Relaxed structures: amorphous SiO2/HfO2 with an oxide layer of 75% Dy and 25% In

Each slab has the added oxide between SiO2 below and HfO2 above. Learned potentials melted, quenched and relaxed it. DFT then relaxed only its middle, for up to 12 steps.

A slab (Dy6Hf24In2O108Si24), relaxed in r2SCAN:
164
Lattice="10.5 0 0 0 10.5 0 0 0 29" pbc="T T F"
O 4.412 6.795 5.146
O 7.144 5.593 5.248
O 6.762 8.245 5.286
O 9.366 8.758 5.295
O 7.743 0.365 5.48
O 1.712 7.989 5.477
O 9.973 4.476 5.729
O 1.966 5.513 5.682
Si 6.051 6.814 5.661
Si 2.872 6.86 5.867
Si 7.913 9.271 5.875
O 7.751 3.126 6.025
Si 8.308 4.665 6.051
Si 0.274 8.526 6.114
O 5.55 1.588 6.156
Si 7.18 1.645 6.355
Si 0.908 4.649 6.588
O 0.64 10.018 6.606
O 3.124 0.401 6.707
O 1.903 3.441 7.111
Si 4.538 0.977 7.274
O 5.881 6.712 7.273
O 10.245 7.582 7.314
O 8.402 5.485 7.448
O 3.268 7.054 7.445
O 7.734 9.245 7.524
Si 1.796 0.036 7.577
O 4.245 4.676 7.649
O 7.498 1.3 7.933
O 0.429 5.288 8.021
Si 4.544 6.226 8.031
Si 3.195 3.532 8.123
Si 9.655 6.299 8.099
O 5.365 10.351 8.124
O 4.045 2.17 8.232
O 1.057 1.199 8.471
Si 6.973 10.341 8.482
O 2.264 9.379 8.622
O 5.029 5.973 9.541
O 9.092 6.919 9.461
O 2.331 3.503 9.563
Si 1.654 1.965 9.806
Si 2.46 8.622 10.07
O 7.166 10.279 10.089
O 2.946 1.111 10.234
O 3.975 8.064 10.172
O 1.532 7.315 10.304
O 0.488 2.052 10.935
O 6.269 2.249 10.869
O 7.519 5.353 10.941
Si 8.836 6.249 10.899
Si 4.614 6.747 10.89
O 10.099 5.271 11.162
Si 6.436 0.706 11.276
Hf 1.494 5.678 11.494
O 2.44 9.563 11.464
O 5.016 10.371 11.505
Si 3.438 0.396 11.609
O 3.578 5.662 11.626
In 7.574 3.571 11.794
O 5.748 7.133 11.906
O 8.894 7.511 12.005
Si 0.375 2.644 12.475
O 1.495 3.838 12.481
O 3.487 1.64 12.617
O 7.228 0.456 12.672
Dy 4.256 3.592 12.707
O 9.277 2.932 12.838
Dy 6.597 8.747 12.914
O 0.958 6.861 13.032
Si 9.851 7.316 13.357
O 6.325 3.328 13.476
O 0.652 1.487 13.593
O 10.207 8.751 14.044
O 2.611 10.213 14.069
O 9.097 6.22 14.204
In 1.903 8.381 14.28
O 4.956 8.492 14.392
O 3.525 4.589 14.493
Dy 7.845 2.153 14.576
Si 1.726 0.911 14.679
O 7.384 8.9 15.002
O 2.648 2.146 15.202
O 0.876 4.135 15.301
Si 2.413 3.746 15.368
Si 5.873 8.837 15.675
O 2.397 7.275 15.893
O 0.922 0.27 15.97
Dy 9.723 5.308 16.025
Dy 9.359 9.381 16.037
O 7.968 3.735 16.118
Dy 4.12 6.083 16.235
O 8.112 0.845 16.374
O 10.28 7.398 16.558
O 5.557 10.111 16.61
O 5.817 7.534 16.663
O 3.006 4.139 16.852
O 5.946 2.29 17.841
Hf 1.426 7.531 17.794
Hf 6.831 0.406 17.907
Hf 7.11 3.946 17.894
O 5.654 5.369 17.856
O 8.29 5.754 17.883
Hf 1.553 0.3 18.021
O 0.431 2.237 17.976
O 0.564 5.33 17.979
O 7.805 9.015 17.993
O 2.554 9.163 18.028
O 10.489 9.387 17.992
O 3.141 6.377 18.326
Hf 1.815 3.676 18.428
Hf 6.964 7.211 18.366
O 2.954 1.703 18.53
O 8.467 0.561 19.35
O 8.549 3.68 19.264
Hf 4.656 2.193 19.514
Hf 9.725 5.655 19.492
Hf 9.745 2.085 19.578
Hf 4.471 5.562 19.566
Hf 9.369 9.173 19.578
O 3.285 3.914 19.747
O 5.755 0.55 19.799
O 0.517 7.348 19.782
O 8.483 7.342 19.811
O 5.748 7.163 19.913
O 0.568 0.4 19.953
O 0.494 3.883 20.048
O 5.837 3.9 19.955
O 4.617 2.135 21.638
O 9.871 2.134 21.614
O 4.616 5.634 21.637
O 9.869 5.633 21.614
O 4.616 9.134 21.638
O 9.869 9.133 21.614
O 1.899 2.127 21.823
O 7.144 2.136 21.821
O 1.897 5.629 21.82
O 7.143 5.634 21.822
O 1.898 9.129 21.823
O 7.141 9.135 21.824
Hf 0.784 0.378 22.102
Hf 6.028 0.385 22.119
Hf 0.784 3.878 22.099
Hf 6.028 3.884 22.12
Hf 0.783 7.379 22.099
Hf 6.028 7.383 22.119
Hf 3.364 2.128 23.221
Hf 8.621 2.133 23.201
Hf 3.363 5.628 23.219
Hf 8.621 5.632 23.201
Hf 3.364 9.128 23.221
Hf 8.62 9.133 23.201
O 2.216 0.378 23.642
O 4.659 0.382 23.593
O 7.473 0.386 23.636
O 9.911 0.383 23.569
O 2.216 3.878 23.637
O 4.659 3.882 23.595
O 7.474 3.885 23.637
O 9.914 3.88 23.57
O 2.216 7.378 23.637
O 4.659 7.38 23.594
O 7.474 7.383 23.636
O 9.913 7.384 23.568

A slab (Dy6Hf24In2O108Si24), relaxed in r2SCAN:
164
Lattice="10.5 0 0 0 10.5 0 0 0 29" pbc="T T F"
O 4.008 6.889 5.276
O 0.987 2.714 5.413
O 1.86 5.415 5.402
O 1.375 8.033 5.459
O 0.278 0.039 5.606
O 5.607 4.732 5.646
O 6.736 7.254 5.66
O 9.162 8.438 5.813
Si 2.464 6.873 5.872
O 5.872 1.86 5.997
Si 0.933 4.253 6.035
Si 5.41 6.345 5.97
O 9.908 4.815 6.141
Si 0.179 8.973 6.112
Si 1.073 1.298 6.265
O 6.916 9.828 6.259
O 2.594 0.757 6.486
Si 6.163 3.413 6.463
O 7.766 3.491 6.481
Si 7.649 8.38 6.451
Si 6.219 0.589 6.994
Si 8.824 4.387 7.281
O 2.664 7.051 7.492
O 1.383 4.031 7.564
O 5.21 6.527 7.568
O 4.829 0.07 7.689
O 0.377 8.959 7.711
O 0.527 1.597 7.795
Si 3.307 0.58 7.941
O 5.564 3.476 7.964
O 8.032 5.595 7.961
O 7.292 1.156 8.106
O 7.77 8.082 8.061
Si 3.836 6.4 8.419
Si 0.557 3.048 8.543
O 9.531 3.603 8.521
O 3.46 4.846 8.542
O 3.392 2.081 8.564
Si 4.21 3.451 8.827
O 2.446 10.055 8.903
Si 7.944 6.821 9.039
Si 1.054 9.247 9.132
O 4.021 7.312 9.694
Si 7.468 1.04 9.819
O 6.631 6.645 9.922
O 9.204 7.042 10.021
O 1.186 7.902 10.015
O 0.153 10.262 10.026
O 8.899 1.786 10.125
O 0.796 2.526 10.067
O 6.208 1.856 10.324
O 0.466 5.202 10.277
O 4.432 3.58 10.427
Si 10.386 1.217 10.596
Si 0.201 6.738 10.654
Si 5.351 7.269 10.652
O 7.613 10.363 11
O 5.501 8.735 11.206
Si 4.98 2.325 11.27
Dy 9.586 3.918 11.329
O 3.875 1.219 11.479
O 4.87 6.176 11.721
O 7.579 4.621 11.772
O 10.451 1.419 12.152
Dy 3.986 9.781 12.217
O 0.308 6.793 12.28
Si 7.348 10.145 12.643
O 5.657 2.868 12.68
Si 6.616 4.221 12.965
O 5.807 0.025 13.165
O 10.476 3.989 13.297
Si 4.418 6.174 13.257
O 7.984 8.813 13.272
O 2.948 5.547 13.41
O 8.002 0.884 13.604
O 5.668 5.25 13.838
Hf 0.992 5.57 13.786
O 4.371 7.703 13.839
O 7.551 3.478 14.085
O 2.981 10.428 14.146
Dy 10.063 1.603 14.238
Hf 6.306 1.638 14.657
O 4.376 1.991 14.985
O 10.292 6.662 15.058
Dy 8.935 8.312 15.103
Si 2.993 1.214 15.155
O 1.644 2.12 15.177
O 10.307 10.104 15.377
Dy 4.06 8.98 15.502
In 8.276 4.504 15.757
O 1.641 4.896 15.776
O 9.66 2.989 15.917
O 6.119 10.282 15.93
O 7.445 6.416 16.104
O 6.809 2.819 16.31
O 2.149 8.295 16.325
O 2.939 0.431 16.627
Hf 0.977 3.325 16.795
In 0.996 6.588 16.934
Hf 1.026 9.881 16.999
O 10.154 8.316 17.447
O 4.844 8.218 17.463
O 4.908 4.841 17.582
O 10.213 4.901 17.561
O 0.428 1.279 17.731
Hf 6.17 6.512 17.679
Hf 6.202 9.992 17.916
O 5.365 1.32 18.053
Hf 6.196 3.173 18.138
O 2.442 3.317 18.294
O 8.087 10.438 18.343
O 7.311 5.087 18.496
O 7.214 8.058 18.501
O 2.414 6.496 18.635
O 2.265 9.688 18.81
O 7.975 2.755 18.948
Dy 3.371 1.222 18.953
Hf 9.417 1.306 19.096
Hf 3.565 4.826 19.103
Hf 9.065 8.404 19.142
Hf 9.126 4.651 19.21
Hf 3.537 8.219 19.155
O 4.879 6.53 19.62
O 4.876 9.83 19.59
O 10.337 3.077 19.704
O 4.777 3.185 19.685
O 9.818 6.571 19.654
O 10.178 9.999 19.719
O 3.666 1.277 21.301
O 8.916 1.28 21.29
O 3.666 4.776 21.301
O 8.92 4.782 21.287
O 3.662 8.284 21.302
O 8.916 8.291 21.287
O 0.948 1.281 21.492
O 6.194 1.278 21.495
O 0.948 4.778 21.489
O 6.194 4.781 21.487
O 0.945 8.283 21.494
O 6.192 8.281 21.488
Hf 5.08 3.029 21.781
Hf 10.333 3.029 21.772
Hf 5.079 6.53 21.782
Hf 10.335 6.53 21.77
Hf 5.077 10.03 21.784
Hf 10.331 10.033 21.775
Hf 2.417 1.278 22.887
Hf 7.671 1.279 22.878
Hf 2.416 4.776 22.885
Hf 7.67 4.781 22.872
Hf 2.415 8.28 22.888
Hf 7.669 8.281 22.873
O 8.964 3.032 23.243
O 8.967 6.533 23.24
O 8.965 10.033 23.25
O 1.269 3.03 23.308
O 3.714 3.026 23.257
O 6.524 3.033 23.303
O 1.272 6.527 23.303
O 3.714 6.528 23.257
O 6.525 6.532 23.301
O 1.27 10.031 23.308
O 3.713 10.029 23.263
O 6.524 10.028 23.306

A slab (Dy6Hf24In2O108Si24), relaxed in r2SCAN:
164
Lattice="10.5 0 0 0 10.5 0 0 0 29" pbc="T T F"
O 7.545 0.778 5.229
O 10.329 0.141 5.345
O 1.851 8.677 5.457
O 4.796 1.503 5.573
O 2.276 0.732 5.723
O 6.737 3.185 5.741
O 2.401 5.958 5.675
Si 8.825 0.057 5.958
Si 6.364 1.635 5.986
O 4.416 7.71 5.958
O 8.548 8.969 5.953
Si 2.773 7.508 6.111
Si 1.202 10.078 6.051
O 2.776 3.269 6.233
O 6.147 5.694 6.153
Si 3.366 1.736 6.34
Si 2.027 4.667 6.643
O 0.393 4.509 6.689
Si 6.69 4.343 6.854
O 9.346 6.672 6.894
Si 5.548 6.995 6.915
Si 8.456 7.984 7.219
O 8.212 4.478 7.396
O 6.854 7.806 7.427
O 8.913 0.657 7.49
Si 9.656 5.201 7.505
O 6.475 1.238 7.569
O 0.888 9.844 7.641
O 2.497 7.604 7.71
O 3.584 1.217 7.856
O 5.593 3.934 7.996
O 2.55 5.073 8.131
O 4.798 6.534 8.275
O 9.142 8.653 8.523
Si 7.773 1.135 8.552
Si 3.217 6.475 8.621
Si 0.05 9.358 8.943
O 10.115 5.268 9.052
Si 3.839 1.262 9.432
O 8.279 2.455 9.413
Si 5.308 3.849 9.584
O 0.896 8.216 9.646
O 7.452 0.063 9.734
O 5.016 2.275 9.885
O 10.338 0.078 9.958
O 4.239 10.326 10.041
O 2.428 1.704 10.079
O 2.73 6.776 10.165
O 6.696 4.323 10.29
O 4.201 4.741 10.255
Si 10.466 4.926 10.577
Si 7.907 3.356 10.727
O 0.962 3.7 10.858
Si 1.417 7.601 11.042
O 9.024 4.512 11.237
O 5.043 8.136 11.235
Si 1.69 2.327 11.341
Si 7.606 10.011 11.267
O 0.326 6.317 11.383
O 7.857 8.436 11.368
Si 4.809 9.671 11.404
Si 10.408 10.409 11.58
Dy 4.511 6.181 11.797
O 0.542 8.951 11.953
O 6.154 10.444 11.984
O 8.88 0.137 12.092
O 0.735 1.232 12.059
O 7.557 2.572 12.075
O 2.513 7.55 12.328
O 2.791 2.701 12.495
Dy 8.57 6.881 12.531
O 3.695 9.991 12.632
O 6.698 5.831 12.953
Si 3.077 8.635 13.376
O 3.39 5.075 13.457
In 7.283 3.922 13.579
Si 2.541 3.742 13.728
O 0.989 4.1 13.992
Dy 4.825 1.429 14.155
O 4.321 7.951 14.193
O 5.492 3.472 14.37
O 9.261 7.322 14.559
O 2.034 8.926 14.565
O 3.047 2.874 15.045
O 8.721 4.285 15.012
Dy 4.649 5.316 15.282
O 3.532 0.316 15.606
O 6.199 1.158 15.713
Hf 0.053 3.874 15.683
Dy 0.607 7.766 15.792
O 0.255 1.758 15.892
In 8.351 6.237 16.104
O 2.8 6.625 16.099
O 6.151 6.568 16.131
Hf 3.694 8.701 16.073
O 0.08 5.712 16.491
Hf 2.389 1.61 16.633
O 1.598 3.697 17.246
O 10.263 9.241 17.16
Hf 9.775 0.665 17.319
O 2.253 9.065 17.274
O 5.059 9.431 17.396
O 4.514 4.695 17.51
Hf 5.965 0.785 17.562
O 7.641 4.855 17.614
O 7.836 10.495 17.694
Hf 2.409 5.764 17.894
O 7.994 7.454 17.861
O 3.9 1.868 17.98
O 1.108 0.953 18.226
Hf 6.142 6.247 18.154
O 9.287 2.374 18.312
O 4.064 7.021 18.395
O 1.236 7.115 18.692
O 6.344 2.393 18.774
Hf 1.051 9.074 18.946
Hf 4.576 3.463 19.093
Hf 7.992 3.679 19.129
Hf 7.839 8.96 19.116
Dy 0.764 3.047 19.232
Hf 4.513 8.766 19.28
O 2.731 4.458 19.579
O 6.232 7.651 19.583
O 9.69 9.838 19.626
O 6.117 10.137 19.643
O 9.721 4.543 19.728
O 6.132 4.783 19.696
O 2.787 9.782 19.743
O 0.956 3.497 21.339
O 4.457 3.496 21.336
O 7.96 3.498 21.334
O 0.949 8.748 21.331
O 4.458 8.746 21.331
O 7.968 8.748 21.331
O 0.956 0.775 21.526
O 4.457 0.772 21.527
O 7.959 0.775 21.523
O 0.955 6.023 21.528
O 4.456 6.021 21.528
O 7.957 6.024 21.523
Hf 2.704 4.907 21.821
Hf 6.207 4.908 21.818
Hf 9.705 4.906 21.819
Hf 2.704 10.161 21.815
Hf 6.21 10.159 21.813
Hf 9.707 10.156 21.817
Hf 0.956 2.241 22.921
Hf 4.458 2.244 22.918
Hf 7.959 2.242 22.917
Hf 0.954 7.495 22.916
Hf 4.457 7.494 22.915
Hf 7.959 7.494 22.914
O 2.706 1.095 23.342
O 6.208 1.095 23.341
O 9.707 1.091 23.344
O 2.707 3.537 23.294
O 6.209 3.536 23.289
O 9.703 3.534 23.293
O 2.705 6.348 23.343
O 6.207 6.346 23.342
O 9.704 6.342 23.344
O 2.703 8.787 23.283
O 6.209 8.787 23.283
O 9.707 8.786 23.294

A slab (Dy6Hf24In2O108Si24), relaxed in r2SCAN:
164
Lattice="10.5 0 0 0 10.5 0 0 0 29" pbc="T T F"
O 3.939 5.173 5.249
O 6.318 6.711 5.226
O 8.316 8.392 5.405
O 9.181 1.003 5.546
O 1.421 1.264 5.48
O 1.202 4.577 5.545
O 3.978 0.631 5.681
O 8.992 4.563 5.743
O 5.67 9.144 5.713
O 0.269 9.429 5.681
O 10.44 6.802 5.753
O 6.534 1.057 5.905
Si 5.37 5.598 5.918
Si 6.825 8.054 5.988
Si 0.126 0.5 6.064
O 6.305 4.277 6.074
Si 2.709 4.539 6.137
Si 9.786 8.22 6.111
Si 10.389 5.257 6.226
Si 2.78 1.459 6.349
Si 5.329 0.082 6.355
O 3.137 3.019 6.434
Si 7.97 1.132 6.628
Si 7.769 4.099 6.733
O 8.038 2.604 7.263
O 4.993 6.322 7.319
O 2.613 5.385 7.521
O 7.034 8.044 7.617
O 0.086 0.824 7.676
O 9.595 8.329 7.727
O 8.042 10.459 7.74
O 2.591 0.856 7.85
O 10.423 5.112 7.86
O 5.168 0.045 7.979
O 7.86 4.992 8.082
Si 8.206 8.943 8.305
Si 3.793 6.082 8.362
Si 1.27 0.757 8.777
O 2.972 7.453 8.773
Si 9.235 4.966 8.952
O 1.334 9.692 9.248
Si 5.129 0.882 9.383
O 4.529 5.457 9.688
O 9.298 6.316 9.82
Si 2.095 8.366 9.784
O 6.579 1.236 9.856
O 9.293 3.698 9.92
O 8.006 9.022 9.88
O 1.064 1.72 10.027
O 3.907 1.378 10.177
O 0.967 7.571 10.617
O 6.598 6.912 10.71
Dy 8.191 2.202 10.829
O 3.252 8.906 10.786
Si 5.491 5.746 11
Si 10.126 6.812 11.121
Si 7.567 8.129 11.172
O 6.383 4.373 11.411
Si 1.013 1.608 11.65
O 8.995 7.75 11.854
O 9.963 1.645 12.062
O 0.058 5.627 12.079
O 6.702 9.129 12.118
O 1.781 0.272 12.232
Si 3.091 9.709 12.153
O 4.587 6.131 12.264
O 4.382 0.036 12.529
O 1.706 2.83 12.473
O 7.938 2.881 12.954
Si 6.683 4 13.021
Dy 3.795 2 13.115
Dy 10.245 3.922 13.136
O 2.586 8.68 13.316
O 5.389 3.316 13.646
Si 6.498 9.384 13.709
O 7.393 5.246 13.76
Dy 3.921 7.087 13.998
O 6.433 0.447 14.229
O 7.779 8.652 14.359
O 5.226 8.71 14.472
In 8.183 1.39 14.819
Dy 1.536 9.998 14.777
O 9.885 0.135 14.946
O 3.204 0.967 14.932
O 0.381 4.791 14.94
O 0.406 8.104 15.403
O 5.15 5.714 15.491
In 7.237 5.442 15.771
Hf 9.062 8.853 15.784
O 8.2 3.18 15.928
O 2.722 6.339 15.94
Dy 4.733 10.385 16.044
Hf 0.329 6.212 16.189
O 8.816 6.763 16.16
O 2.908 9.092 16.254
O 3.383 3.759 16.425
Si 3.894 5.277 16.403
O 7.77 10.462 16.578
O 4.904 1.536 17.748
O 10.075 4.898 17.695
Hf 3.141 7.853 17.744
O 4.999 8.713 17.724
Hf 8.604 3.514 17.828
O 9.691 9.088 17.836
O 9.951 1.853 17.876
O 6.949 4.749 17.884
O 4.204 5.71 17.953
Hf 3.415 2.872 18.193
O 1.29 6.751 18.16
Hf 8.638 0.309 18.304
O 2.195 1.383 18.449
O 7.594 2.109 18.855
O 2.227 8.983 19.05
O 1.882 3.769 19.328
Hf 0.508 5.282 19.429
Hf 5.718 5.529 19.388
O 6.942 7.031 19.395
Hf 0.381 8.648 19.411
Hf 5.83 1.455 19.525
Hf 0.66 1.969 19.477
Hf 5.824 8.669 19.534
O 7.135 10.221 19.475
O 4.775 3.386 19.773
O 10.103 0.085 19.926
O 9.794 3.596 19.926
O 9.976 6.957 20.041
O 4.439 7.09 19.994
O 4.639 10.436 20.059
O 0.542 1.752 21.62
O 5.792 1.753 21.622
O 0.542 5.262 21.618
O 5.792 5.258 21.622
O 0.544 8.759 21.619
O 5.793 8.759 21.622
O 3.265 1.762 21.816
O 8.514 1.763 21.815
O 3.265 5.262 21.816
O 8.514 5.262 21.814
O 3.265 8.761 21.815
O 8.516 8.76 21.815
Hf 4.381 0.012 22.105
Hf 9.631 0.012 22.103
Hf 4.379 3.512 22.108
Hf 9.628 3.513 22.105
Hf 4.38 7.013 22.105
Hf 9.63 7.012 22.103
Hf 1.794 1.759 23.204
Hf 7.045 1.759 23.206
Hf 1.794 5.261 23.204
Hf 7.045 5.261 23.206
Hf 1.794 8.76 23.204
Hf 7.046 8.76 23.205
O 0.501 0.011 23.576
O 2.942 0.011 23.628
O 5.752 0.012 23.578
O 8.193 0.011 23.628
O 0.502 3.513 23.574
O 2.942 3.511 23.632
O 5.752 3.511 23.579
O 8.193 3.513 23.632
O 0.501 7.013 23.576
O 2.942 7.011 23.63
O 5.752 7.015 23.578
O 8.194 7.009 23.63

A slab (Dy6Hf24In2O108Si24), relaxed in r2SCAN:
164
Lattice="10.5 0 0 0 10.5 0 0 0 29" pbc="T T F"
O 1.486 5.811 5.198
O 1.448 0.438 5.492
O 2.027 2.975 5.454
O 0.643 8.482 5.554
O 9.312 0.175 5.873
O 3.98 1.221 5.869
Si 1.259 4.335 5.911
O 6.756 0.891 6.035
O 10.128 4.132 5.951
Si 1.515 7.2 6.107
O 5.111 9.277 6.115
Si 0.287 9.986 6.114
Si 2.407 1.551 6.188
O 3.102 7.544 6.321
Si 5.26 0.381 6.44
Si 8.188 0.898 6.847
Si 4.492 8.036 6.999
O 7.865 5.227 7.127
O 8.543 2.497 7.174
Si 9.067 4.085 7.206
O 5.612 6.841 7.194
O 1.867 4.511 7.414
O 0.76 6.857 7.513
O 0.387 9.993 7.737
O 2.063 1.444 7.818
O 5.217 0.581 8.04
Si 6.961 6.324 7.993
O 8.077 10.421 8.192
Si 0.943 5.465 8.334
O 7.754 7.709 8.426
O 10.018 4.666 8.457
O 4.125 8.691 8.456
Si 0.948 0.635 8.738
Si 4.861 9.972 9.149
O 10.322 1.758 9.169
Si 7.745 9.165 9.172
O 6.663 5.388 9.326
O 1.551 5.859 9.751
O 6.27 9.442 9.767
O 1.397 0.09 10.137
O 8.328 3.248 10.146
O 8.783 9.136 10.442
O 3.943 10.413 10.38
Si 9.61 2.309 10.514
Si 7.571 4.684 10.498
O 8.849 5.725 10.626
O 2.22 8.346 10.829
Si 1.839 6.806 11.011
Si 2.546 9.932 11.062
O 9.129 1.063 11.43
O 0.224 3.059 11.5
O 3.072 6.131 11.765
Si 9.033 9.991 11.805
O 6.875 4.581 11.925
O 0.454 6.722 11.929
Si 9.434 6.091 12.039
O 2.405 0.003 12.53
O 4.918 7.911 12.641
O 10.288 9.556 12.734
O 7.694 9.9 12.783
O 8.639 7.145 12.925
Si 0.375 3.683 12.988
Si 3.774 6.884 13.025
O 9.681 4.812 13.09
O 1.835 4.152 13.45
O 6.944 1.841 13.694
O 4.454 5.618 13.841
Dy 6.699 7.992 13.811
O 2.452 7.498 13.881
Dy 6.998 3.951 13.976
Dy 1.051 0.442 14.06
Si 7.528 0.438 14.107
O 10.469 2.565 14.143
Dy 0.033 7.729 14.086
O 8.988 0.433 14.845
Hf 3.324 4.29 14.829
O 6.539 9.982 14.999
O 7.119 6.041 15.163
O 3.075 10.482 15.23
O 5.004 7.968 15.438
O 8.723 8.313 15.408
O 5.293 3.841 15.483
O 0.744 9.252 15.529
O 2.832 2.492 15.696
Si 9.897 2.707 15.728
O 8.35 3.096 15.731
In 2.821 8.419 15.708
O 10.39 6.306 15.909
O 2.925 5.77 16.093
Si 3.493 1.13 16.255
In 5.281 6.081 16.319
O 0.08 1.375 16.467
O 0.346 3.767 16.584
Hf 8.492 6.608 16.566
Hf 9.475 9.877 16.582
O 5.058 1.074 16.696
Hf 5.685 9.501 16.809
Hf 1.204 5.703 17.328
O 6.72 7.764 17.308
Dy 6.395 3.033 17.355
O 3.857 8.801 17.442
O 7.921 0.435 17.544
O 2.759 0.957 17.745
O 7.979 4.847 17.669
Hf 1.284 2.404 18.001
O 5.115 4.799 17.951
O 1.702 7.547 18.041
O 9.04 8.022 18.005
O 2.319 4.124 18.05
O 10.349 10.244 18.58
O 10.449 5.713 18.917
O 5.476 9.884 18.953
O 5.045 2.502 19.113
O 10.17 2.614 19.093
Hf 8.828 0.886 19.306
Hf 3.521 7.892 19.261
Hf 7.052 7.899 19.302
Hf 4.073 0.772 19.399
Hf 3.832 4.22 19.375
Hf 8.954 4.438 19.352
O 5.287 7.107 19.361
Dy 0.09 8.154 19.453
O 7.783 2.679 19.757
O 2.592 2.476 19.877
O 2.83 6.045 19.901
O 2.692 9.634 19.94
O 7.896 6.178 19.951
O 7.972 9.621 19.976
O 3.924 0.872 21.529
O 9.171 0.882 21.517
O 3.928 4.375 21.527
O 9.173 4.379 21.521
O 3.928 7.867 21.532
O 9.175 7.876 21.522
O 1.397 0.868 21.713
O 6.644 0.882 21.721
O 1.398 4.367 21.715
O 6.646 4.384 21.726
O 1.402 7.866 21.72
O 6.646 7.879 21.724
Hf 2.514 2.619 22.007
Hf 7.759 2.632 22.006
Hf 2.516 6.115 22.01
Hf 7.761 6.131 22.01
Hf 2.514 9.618 22.012
Hf 7.759 9.631 22.004
Hf 5.175 0.877 23.115
Hf 10.424 0.87 23.101
Hf 5.175 4.377 23.117
Hf 10.425 4.368 23.105
Hf 5.177 7.875 23.119
Hf 10.426 7.868 23.106
O 1.073 2.616 23.528
O 3.881 2.627 23.484
O 6.324 2.629 23.537
O 9.132 2.627 23.477
O 1.071 6.115 23.529
O 3.878 6.119 23.492
O 6.323 6.131 23.543
O 9.13 6.126 23.483
O 1.069 9.617 23.529
O 3.878 9.624 23.491
O 6.321 9.629 23.534
O 9.128 9.631 23.475

A slab (Dy6Hf24In2O108Si24), relaxed in r2SCAN:
164
Lattice="10.5 0 0 0 10.5 0 0 0 29" pbc="T T F"
O 3.78 10.468 5.121
O 1.109 0.936 5.2
O 9.047 0.356 5.411
O 6.567 9.819 5.38
O 8.426 7.992 5.538
Si 2.573 0.771 5.881
Si 8.095 9.594 5.912
Si 10.237 1.318 6.035
O 10.096 2.97 6.045
O 6.473 6.124 6.037
Si 5.128 10.182 6.045
O 3.135 2.263 6.219
O 8.878 5.301 6.284
Si 7.968 6.648 6.394
O 5.051 3.951 6.565
O 5.435 1.147 6.727
O 4.681 8.892 6.931
Si 4.541 2.48 7.016
Si 9.962 4.317 7.008
Si 5.628 5.337 7.188
O 0.673 5.413 7.287
O 2.347 10.496 7.316
O 8.275 9.634 7.525
O 10.433 0.871 7.59
O 2.32 7.533 7.705
O 4.578 6.407 7.795
Si 3.906 7.888 7.944
O 7.896 7.128 7.963
Si 0.96 6.769 8.181
O 10.276 7.886 8.168
Si 1.273 0.52 8.421
O 6.603 4.826 8.386
O 9.624 3.639 8.454
Si 8.754 8.41 8.477
O 4.354 2.448 8.622
O 1.752 2.044 8.851
O 4.168 8.521 9.406
Si 3.08 2.526 9.637
O 1.245 6.176 9.649
O 1.31 10.203 9.825
Si 9.264 3.313 9.991
Si 6.709 5.001 9.997
O 8.624 8.701 10.03
O 8.821 1.779 10.22
O 2.854 4.043 10.211
O 6.728 6.61 10.334
O 8.095 4.343 10.453
Si 2.239 5.47 10.694
O 3.267 1.319 10.763
O 0.054 3.676 10.893
Si 3.955 8.116 10.937
O 5.527 4.412 10.972
O 3.358 6.623 11.062
Si 2.213 0.112 11.15
Si 9.162 8.751 11.562
O 2.935 9.192 11.623
Si 8.404 1.166 11.721
O 6.847 0.787 11.777
Si 6.567 7.192 11.823
O 5.301 8.201 11.838
O 10.397 7.868 12.013
O 9.254 10.274 11.962
O 1.417 5.415 12.095
Si 0.382 4.133 12.413
O 7.9 7.955 12.415
O 1.414 0.55 12.457
Si 5.486 4.592 12.632
O 8.979 2.205 12.79
O 6.489 5.932 12.829
O 1.356 3.089 13.111
O 6.145 3.322 13.348
O 9.664 4.719 13.278
O 4.094 4.963 13.311
Dy 5.572 1.132 13.439
Dy 1.542 7.477 13.422
Si 1.843 1.644 13.627
O 3.438 1.588 13.883
In 8.875 6.518 13.87
Dy 8.123 3.19 14.474
O 1.745 5.772 14.816
O 10.324 7.547 14.848
O 7.086 1.264 14.853
O 1.182 1.317 15.032
Hf 3.579 5.251 15.293
O 7.838 5.461 15.257
O 2.403 8.306 15.279
O 4.981 6.824 15.41
O 4.776 10.197 15.513
O 3.6 3.577 16.183
Dy 3.438 1.419 16.273
Hf 4.132 8.471 16.334
O 8.954 2.656 16.421
Hf 1.014 6.994 16.449
In 6.756 6.529 16.606
Dy 6.805 0.172 16.68
Dy 10.418 0.83 16.684
O 8.87 9.794 16.975
O 2.988 6.414 17.105
O 6.136 8.503 17.205
O 1.927 0.106 17.294
O 5.323 1.606 17.604
O 0.191 5.494 17.572
O 0.52 8.36 17.846
O 5.484 5.698 18.027
O 0.386 2.453 18.074
Hf 9.187 3.764 18.054
O 8.075 5.504 18.178
O 3.834 9.037 18.308
Hf 9.013 9.083 18.869
Hf 3.661 5.811 18.983
Hf 1.88 9.592 18.997
O 7.291 10.329 18.972
O 7.678 2.938 19.053
Hf 5.901 2.18 19.417
O 2.306 4.379 19.394
Hf 5.709 9.115 19.396
Hf 0.615 5.961 19.525
O 7.358 7.761 19.503
Hf 6.71 5.885 19.621
O 2.236 7.122 19.566
O 10.271 10.412 19.572
O 2.364 0.887 19.719
Hf 1.435 2.589 19.683
O 5.024 4.003 19.945
O 10.188 4.045 19.974
O 4.93 7.167 20.019
O 9.887 7.408 20.022
O 5.009 0.415 20.082
O 0.85 2.174 21.632
O 6.103 2.174 21.637
O 0.853 5.67 21.63
O 6.102 5.676 21.638
O 0.852 9.171 21.632
O 6.105 9.171 21.636
O 3.577 2.177 21.834
O 8.823 2.175 21.825
O 3.575 5.678 21.832
O 8.825 5.678 21.825
O 3.575 9.179 21.834
O 8.827 9.175 21.826
Hf 4.691 0.427 22.125
Hf 9.94 0.427 22.114
Hf 4.691 3.929 22.122
Hf 9.939 3.926 22.112
Hf 4.689 7.429 22.124
Hf 9.941 7.426 22.113
Hf 2.104 2.176 23.218
Hf 7.357 2.174 23.22
Hf 2.103 5.674 23.218
Hf 7.358 5.676 23.219
Hf 2.102 9.175 23.219
Hf 7.359 9.173 23.22
O 0.811 0.426 23.587
O 3.25 0.427 23.649
O 6.065 0.425 23.594
O 8.506 0.425 23.641
O 0.81 3.926 23.586
O 3.251 3.926 23.646
O 6.063 3.928 23.595
O 8.504 3.926 23.638
O 0.809 7.426 23.587
O 3.249 7.426 23.647
O 6.063 7.431 23.594
O 8.506 7.424 23.643
